Relaxed crystal structures

LiY4Al3 (I4/mmm), relaxed in r2SCAN:
{"group": "I4/mmm", "cell": {"a": 5.071, "c": 14.845}, "sites": [["Li", "2a", 0, 0, 0], ["Y", "8g", 0, 0.5, 0.1271], ["Al", "2b", 0, 0, 0.5], ["Al", "4e", 0, 0, 0.2475]]}

LiY4Al3 (Im-3m), relaxed in r2SCAN:
{"group": "Im-3m", "cell": {"a": 7.251}, "sites": [["Li", "2a", 0, 0, 0], ["Al", "6b", 0, 0.5, 0.5], ["Y", "8c", 0.25, 0.25, 0.25]]}

V2AlB6 (P6/mmm), relaxed in PBEsol:
{"group": "P6/mmm", "cell": {"a": 5.153, "c": 3.064}, "sites": [["V", "2c", "1/3", "2/3", 0], ["Al", "1a", 0, 0, 0], ["B", "6k", 0.3334, 0, 0.5]]}
